Relaxed structures from a DFT study of CH3CCHC adsorbed on Si-terminated HfSi(210) (axes b < c < a)

They can include metastable forms and reference structures, such as a clean host or a free molecule. Learned potentials proposed many of the starting structures, and made any amorphous part.

A slab (C4H4Hf24Si24), relaxed in rev-vdW-DF2 with the first 20 atoms held:
56
Lattice="11.48 0 0 -4.7718 9.3161 0 0 0 22.5" pbc="T T F"
Si 0.788 1.233 6
Si 4.815 4.577 6
Si -1.598 5.891 6
Si 2.429 9.235 6
Hf 9.566 1.217 6.156
Hf 3.223 2.393 6.156
Hf 7.18 5.875 6.156
Hf 0.837 7.051 6.156
Hf 6.514 2.595 6.669
Hf 0.172 3.771 6.669
Hf 4.129 7.253 6.669
Hf -2.214 8.428 6.669
Si 4.923 0.411 6.825
Si 8.95 3.754 6.825
Si 2.537 5.069 6.825
Si 6.564 8.412 6.825
Si 2.329 3.303 8.543
Si 7.395 4.618 8.543
Si -0.057 7.961 8.543
Si 5.009 9.276 8.543
Hf 4.682 4.613 8.746
Hf 0.716 1.118 8.804
Hf -1.665 5.785 8.755
Hf 2.304 9.281 8.751
Hf 4.037 1.334 9.241
Hf 1.646 6.006 9.241
Hf 6.795 7.144 9.243
Hf 9.181 2.488 9.291
Si 0.07 3.788 9.322
Si 4.067 7.184 9.343
Si 6.445 2.533 9.362
Si -2.316 8.441 9.384
Hf 2.252 3.349 11.18
Hf 7.327 4.57 11.155
Hf -0.126 8.002 11.177
Si -0.165 2.15 11.338
Si -2.533 6.76 11.344
Si 2.543 7.952 11.299
Hf 4.946 9.177 11.267
Si 4.951 3.316 11.355
Hf -0.755 4.81 11.603
Hf 4.354 5.9 11.606
Hf 1.544 0.107 11.745
Hf 6.846 1.262 11.664
Si 4.018 1.186 12.048
Si 6.662 7.114 12.012
Si 9.014 2.826 12.129
Si 1.625 5.857 12.081
C -0.219 0.791 12.771
C 8.806 1.2 13.158
C 10.092 0.641 13.529
H 6.617 1.102 13.837
C 7.693 1.031 14.185
H 10.117 0.008 14.431
H 7.752 0.04 14.661
H 7.745 1.818 14.955

A slab (C4H4Hf24Si24), relaxed in rev-vdW-DF2 with the first 20 atoms held:
56
Lattice="11.48 0 0 -4.7718 9.3161 0 0 0 22.5" pbc="T T F"
Si 0.788 1.233 6
Si 4.815 4.577 6
Si -1.598 5.891 6
Si 2.429 9.235 6
Hf 9.566 1.217 6.156
Hf 3.223 2.393 6.156
Hf 7.18 5.875 6.156
Hf 0.837 7.051 6.156
Hf 6.514 2.595 6.669
Hf 0.172 3.771 6.669
Hf 4.129 7.253 6.669
Hf -2.214 8.428 6.669
Si 4.923 0.411 6.825
Si 8.95 3.754 6.825
Si 2.537 5.069 6.825
Si 6.564 8.412 6.825
Si 2.329 3.303 8.543
Si 7.395 4.618 8.543
Si -0.057 7.961 8.543
Si 5.009 9.276 8.543
Hf 2.303 9.246 8.745
Hf 0.733 1.101 8.763
Hf 4.693 4.623 8.762
Hf -1.652 5.762 8.758
Hf 9.186 2.474 9.247
Hf 1.641 5.994 9.25
Hf 6.792 7.154 9.232
Hf 4.041 1.313 9.261
Si 6.458 2.508 9.328
Si 0.072 3.754 9.335
Si 4.07 7.176 9.379
Si -2.307 8.407 9.354
Si 4.776 3.308 11.142
Hf 2.15 3.337 11.175
Hf 7.345 4.527 11.238
Hf -0.155 7.957 11.179
Hf 4.954 9.178 11.192
Si -2.547 6.717 11.332
Si -0.159 2.046 11.37
Si 2.537 7.982 11.376
Hf 1.525 0.025 11.624
Hf -0.801 4.721 11.625
Hf 6.691 1.295 11.659
Hf 4.341 5.865 11.671
Si 6.618 7.209 12.041
Si 3.842 1.164 12.142
Si 9.094 2.511 12.059
Si 1.591 5.846 12.078
C 6.053 3.405 12.557
C 5.051 1.363 13.584
C 5.884 2.493 13.644
H -0.07 8.701 14.439
H 6.528 2.617 14.529
C 4.963 0.407 14.752
H 5.917 0.356 15.301
H 4.184 0.738 15.461

A slab (C4H4Hf24Si24), relaxed in rev-vdW-DF2 with the first 20 atoms held:
56
Lattice="11.48 0 0 -4.7718 9.3161 0 0 0 22.5" pbc="T T F"
Si 0.788 1.233 6
Si 4.815 4.577 6
Si -1.598 5.891 6
Si 2.429 9.235 6
Hf 9.566 1.217 6.156
Hf 3.223 2.393 6.156
Hf 7.18 5.875 6.156
Hf 0.837 7.051 6.156
Hf 6.514 2.595 6.669
Hf 0.172 3.771 6.669
Hf 4.129 7.253 6.669
Hf -2.214 8.428 6.669
Si 4.923 0.411 6.825
Si 8.95 3.754 6.825
Si 2.537 5.069 6.825
Si 6.564 8.412 6.825
Si 2.329 3.303 8.543
Si 7.395 4.618 8.543
Si -0.057 7.961 8.543
Si 5.009 9.276 8.543
Hf 2.307 9.284 8.735
Hf 0.727 1.101 8.756
Hf 4.686 4.619 8.762
Hf -1.644 5.758 8.755
Hf 4.036 1.349 9.243
Hf 9.184 2.492 9.227
Hf 1.642 5.994 9.22
Si 6.457 2.531 9.349
Si 0.077 3.759 9.343
Hf 6.806 7.145 9.251
Si 4.072 7.177 9.381
Si -2.296 8.433 9.354
Si -0.161 2.115 11.249
Hf 2.244 3.359 11.183
Hf 7.417 4.487 11.188
Hf -0.127 8.018 11.171
Si 2.52 7.997 11.237
Si -2.445 6.726 11.283
Hf 5.003 9.11 11.331
Si 4.96 3.35 11.373
Hf 6.743 1.258 11.618
Hf -0.782 4.724 11.636
Hf 1.581 0.086 11.713
Hf 4.365 5.976 11.74
Si 1.589 5.877 12.019
Si 6.81 6.998 12.008
Si 4.018 1.219 12.067
Si 9.057 2.52 12.062
C 6.716 8.675 12.942
C 4.508 7.617 13.436
C 5.513 8.575 13.702
H 2.379 7.54 14.036
H 10.115 0 14.5
C 3.388 7.601 14.47
H 3.495 6.712 15.114
H 3.432 8.487 15.129
